Relaxed point defects in In7Te10 (R32)

Each is one defect in a periodic cell, named by the atoms that it adds and removes. Nearby atoms may have rearranged, and its site needn't be the most stable one. Unless it was free, the lattice is the bulk crystal's, which may come from another functional.

One interstitial Cl atom (ClIn28Te40, charge -1), relaxed in r2SCAN+rVV10:
69
Lattice="-7.4991 -12.9888 0 -14.9981 0 0 0 -8.6592 -12.6777" pbc="T T T"
Te -16.49 -21.635 -12.67
Te -7.41 -12.944 -12.671
Te -14.939 -17.325 -12.644
Te -10.355 -16.415 -12.527
In -17.375 -15.979 -11.609
Te -18.71 -18.527 -11.45
Te -11.96 -19.958 -11.408
In -14.799 -19.852 -11.438
In -12.829 -15.921 -11.42
Te -14.186 -13.412 -11.378
In -15.036 -8.805 -11.253
In -6.293 -17.342 -11.158
Cl -4.617 -14.548 -11.079
In -11.794 -11.875 -11.06
In -4.374 -9.815 -11.089
Te -8.287 -19.248 -10.31
Te -16.846 -10.73 -10.212
Te -12.416 -9.248 -10.232
Te -6.377 -10.878 -9.536
Te -9.883 -12.998 -9.438
Te -6.858 -15.85 -8.872
Te -16.868 -15.293 -8.866
Te -8.306 -6.844 -8.782
Te -12.44 -16.734 -8.711
In -6.335 -8.68 -7.889
In -15.089 -17.256 -7.774
In -19.304 -16.267 -7.833
In -11.823 -14.113 -7.839
In -14.817 -5.763 -7.684
Te -14.219 -12.575 -7.563
Te -3.791 -7.404 -7.613
In -12.914 -10.037 -7.528
In -17.261 -9.813 -7.515
Te -11.961 -6.142 -7.503
Te -18.123 -12.235 -6.513
Te -15.01 -8.543 -6.404
Te -7.498 -13.021 -6.301
Te -10.485 -9.533 -6.328
Te -1.544 -4.641 -5.843
In -7.363 -15.576 -5.074
In -9.783 -11.874 -5.071
In -5.358 -11.557 -5.068
Te -6.759 -9.085 -5.096
Te -19.498 -15.683 -5.041
Te -11.293 -14.282 -5.031
In -7.593 -4.299 -4.997
In -13.81 -12.949 -4.764
In -4.352 -7.498 -4.804
In -11.882 -5.549 -4.725
Te -5.032 -4.895 -3.97
Te -15.815 -14.753 -3.897
Te -9.287 -6.293 -3.875
Te -17.467 -9.038 -3.499
Te -13.797 -10.745 -3.128
Te -13.734 -6.636 -3.031
Te -19.931 -12.416 -2.393
Te -9.28 -11.008 -2.4
Te -0.75 -2.509 -2.382
In -19.286 -9.77 -1.571
In -11.839 -11.836 -1.526
In -13.775 -4.355 -1.502
In -7.505 -12.975 -1.339
Te -6.625 -8.148 -1.249
In -9.705 -5.45 -1.199
Te -11.232 -3.05 -1.175
In -7.3 -1.748 -1.244
Te -4.457 -1.704 -1.223
Te -17.386 -5.672 -1.149
In -5.153 -5.65 -1.096

One interstitial Cl atom (ClIn28Te40, charge +1), loosely relaxed in r2SCAN+rVV10:
69
Lattice="-7.4991 -12.9888 0 -14.9981 0 0 0 -8.6592 -12.6777" pbc="T T T"
Te -15.18 -17.41 -12.645
Te -3.061 -13.85 -12.583
Te -7.551 -13.065 -12.607
Te -9.026 -8.772 -12.641
In -12.902 -15.964 -11.656
Cl -9.916 -15.778 -11.656
Te -12.008 -19.945 -11.466
In -14.854 -19.951 -11.446
In -17.389 -16.222 -11.376
Te -14.222 -13.435 -11.449
Te -18.88 -18.64 -11.342
In -15.068 -8.642 -11.177
In -6.405 -17.32 -11.068
In -11.824 -11.866 -11.111
In -4.351 -9.808 -11.086
Te -16.806 -10.648 -10.177
Te -12.442 -9.241 -10.24
Te -8.364 -19.113 -10.06
Te -6.27 -10.916 -9.471
Te -6.423 -15.186 -9.334
Te -9.917 -12.719 -9.332
Te -12.329 -16.746 -8.976
Te -8.252 -6.89 -8.756
Te -16.767 -15.377 -8.736
In -19.328 -16.201 -7.882
In -11.799 -14.151 -7.942
In -6.271 -8.693 -7.862
In -14.896 -17.339 -7.803
Te -14.218 -12.657 -7.613
In -12.809 -10.188 -7.583
Te -11.849 -6.085 -7.57
In -17.285 -9.817 -7.5
Te -3.743 -7.379 -7.505
In -14.677 -6.28 -7.516
Te -7.504 -12.996 -6.353
Te -17.977 -12.163 -6.253
Te -14.933 -8.804 -6.278
Te -10.529 -9.495 -6.213
Te -0.961 -4.887 -5.467
Te -19.357 -15.575 -5.08
Te -11.264 -14.351 -5.123
In -9.821 -11.9 -5.09
In -5.377 -11.571 -5.055
Te -6.752 -9.1 -5.069
In -7.193 -15.441 -5.038
In -7.371 -4.347 -5.015
In -13.806 -13.049 -4.812
In -11.639 -5.409 -4.83
In -4.338 -7.598 -4.722
Te -15.744 -14.876 -3.895
Te -9.144 -6.286 -3.9
Te -4.851 -4.959 -3.856
Te -13.862 -6.401 -3.282
Te -13.861 -10.875 -3.145
Te -17.427 -8.715 -3.098
Te -19.953 -12.443 -2.374
Te -9.356 -11.021 -2.41
Te -0.829 -2.402 -2.414
In -11.893 -11.94 -1.562
Te -11.868 -7.679 -1.619
In -19.349 -9.824 -1.477
In -13.849 -4.142 -1.5
In -7.54 -12.884 -1.276
Te -6.765 -8.299 -1.197
In -5.421 -5.787 -1.182
Te -11.229 -3.1 -1.225
In -7.325 -1.882 -1.203
Te -4.485 -1.785 -1.19
In -9.838 -5.632 -1.137

One interstitial Cl atom (ClIn28Te40, atomic moments summing to 0.6 μB), relaxed in r2SCAN+rVV10:
69
Lattice="-7.4991 -12.9888 0 -14.9981 0 0 0 -8.6592 -12.6777" pbc="T T T"
Te -7.413 -12.984 -12.653
Te -14.922 -17.351 -12.626
Te -8.988 -8.685 -12.642
Te -10.372 -16.439 -12.547
In -17.364 -16.066 -11.633
Te -18.745 -18.571 -11.457
Te -11.955 -19.97 -11.409
In -14.791 -19.892 -11.43
In -12.818 -15.917 -11.402
Te -14.2 -13.425 -11.39
In -6.333 -17.377 -11.172
Cl -4.461 -14.428 -11.219
In -15.034 -8.806 -11.225
In -11.807 -11.866 -11.06
In -4.367 -9.823 -11.078
Te -8.314 -19.245 -10.296
Te -16.847 -10.729 -10.163
Te -12.416 -9.246 -10.216
Te -6.317 -10.918 -9.476
Te -9.9 -13.004 -9.446
Te -6.802 -15.771 -8.961
Te -16.869 -15.271 -8.92
Te -8.313 -6.839 -8.783
Te -12.447 -16.735 -8.698
In -19.29 -16.259 -7.871
In -6.34 -8.672 -7.899
In -15.108 -17.234 -7.798
In -11.834 -14.111 -7.837
In -14.792 -5.76 -7.69
Te -14.223 -12.56 -7.555
Te -3.805 -7.362 -7.603
In -12.907 -10.029 -7.506
In -17.228 -9.73 -7.516
Te -11.942 -6.124 -7.534
Te -14.974 -8.495 -6.381
Te -7.514 -13.043 -6.335
Te -10.464 -9.529 -6.331
Te -17.88 -11.985 -6.067
Te -1.536 -4.61 -5.885
Te -19.486 -15.666 -5.073
In -7.345 -15.583 -5.065
In -9.797 -11.875 -5.073
In -5.424 -11.574 -5.113
Te -6.786 -9.078 -5.096
Te -11.292 -14.285 -5.033
In -7.662 -4.27 -5.025
In -13.814 -12.954 -4.757
In -4.451 -7.445 -4.838
In -11.878 -5.532 -4.755
Te -5.083 -4.846 -4.002
Te -15.82 -14.743 -3.866
Te -9.298 -6.285 -3.876
Te -17.487 -8.737 -3.289
Te -13.767 -10.743 -3.137
Te -13.683 -6.655 -3.03
Te -19.954 -12.457 -2.43
Te -9.273 -11.047 -2.394
Te -0.743 -2.557 -2.366
In -19.38 -9.852 -1.555
In -11.837 -11.863 -1.527
In -13.737 -4.372 -1.504
Te -17.416 -5.986 -1.405
In -7.518 -13.015 -1.314
Te -6.688 -8.198 -1.265
In -5.229 -5.711 -1.175
In -9.723 -5.457 -1.192
Te -11.221 -3.043 -1.173
In -7.295 -1.785 -1.219
Te -4.452 -1.736 -1.205
